Relaxed crystal structures

Ti4Zn3Al (Pmmm), relaxed in r2SCAN:
{"group": "Pmmm", "cell": {"a": 3.967, "b": 3.959, "c": 7.927}, "sites": [["Ti", "1a", 0, 0, 0], ["Ti", "1c", 0, 0, 0.5], ["Ti", "2r", 0, 0.5, 0.2468], ["Zn", "1f", 0.5, 0.5, 0], ["Zn", "2s", 0.5, 0, 0.2505], ["Al", "1h", 0.5, 0.5, 0.5]]}

Ti2Zn2In (P4/m), relaxed in r2SCAN:
{"group": "P4/m", "cell": {"a": 6.453, "c": 4.002}, "sites": [["In", "1a", 0, 0, 0], ["In", "1d", 0.5, 0.5, 0.5], ["Ti", "4j", 0.1976, 0.3901, 0], ["Zn", "4k", 0.3119, 0.0956, 0.5]]}
